Relaxed crystal structures

BaPd2In3 (Cmcm), relaxed in r2SCAN:
{"group": "Cmcm", "cell": {"a": 11.312, "b": 8.794, "c": 5.83}, "sites": [["Ba", "4c", 0, 0.1514, 0.25], ["Pd", "8e", 0.2945, 0, 0], ["In", "4c", 0, 0.5557, 0.25], ["In", "8g", 0.1918, 0.7786, 0.25]]}

BaAgIn4 (Cmcm), relaxed in r2SCAN:
{"group": "Cmcm", "cell": {"a": 4.796, "b": 17.776, "c": 7.67}, "sites": [["Ba", "4c", 0, 0.3785, 0.25], ["Ag", "4c", 0, 0.7262, 0.25], ["In", "4a", 0, 0, 0], ["In", "4c", 0, 0.5691, 0.25], ["In", "8f", 0, 0.1809, 0.0548]]}

BaPtIn2 (Cmcm), relaxed in r2SCAN:
{"group": "Cmcm", "cell": {"a": 4.531, "b": 11.843, "c": 8.076}, "sites": [["Ba", "4c", 0, 0.0498, 0.25], ["Pt", "4c", 0, 0.7751, 0.25], ["In", "8f", 0, 0.3335, 0.057]]}

Ba3Pd2Hg3 (Cmcm), relaxed in r2SCAN:
{"group": "Cmcm", "cell": {"a": 4.62, "b": 11.868, "c": 17.536}, "sites": [["Ba", "4c", 0, 0.1499, 0.25], ["Ba", "8f", 0, 0.4293, 0.1015], ["Pd", "8f", 0, 0.2732, 0.6136], ["Hg", "4c", 0, 0.8577, 0.25], ["Hg", "8f", 0, 0.147, 0.0385]]}

BaPdGe (P213), relaxed in r2SCAN:
{"group": "P2_13", "cell": {"a": 6.806}, "sites": [["Ba", "4a", 0.1126, 0.1126, 0.1126], ["Pd", "4a", 0.8424, 0.8424, 0.8424], ["Ge", "4a", 0.409, 0.409, 0.409]]}

BaPdAs (P213), relaxed in r2SCAN:
{"group": "P2_13", "cell": {"a": 6.787}, "sites": [["Ba", "4a", 0.1382, 0.1382, 0.1382], ["Pd", "4a", 0.8464, 0.8464, 0.8464], ["As", "4a", 0.4213, 0.4213, 0.4213]]}

Ba4Ag3In (Pmm2), relaxed in r2SCAN:
{"group": "Pmm2", "cell": {"a": 4.721, "b": 5.101, "c": 12.498}, "sites": [["Ba", "1a", 0, 0, 0], ["Ba", "1b", 0, 0.5, 0.2874], ["Ba", "1c", 0.5, 0, 0.5053], ["Ba", "1d", 0.5, 0.5, 0.7766], ["Ag", "1a", 0, 0, 0.702], ["Ag", "1b", 0, 0.5, 0.5775], ["Ag", "1c", 0.5, 0, 0.2035], ["In", "1d", 0.5, 0.5, 0.077]]}
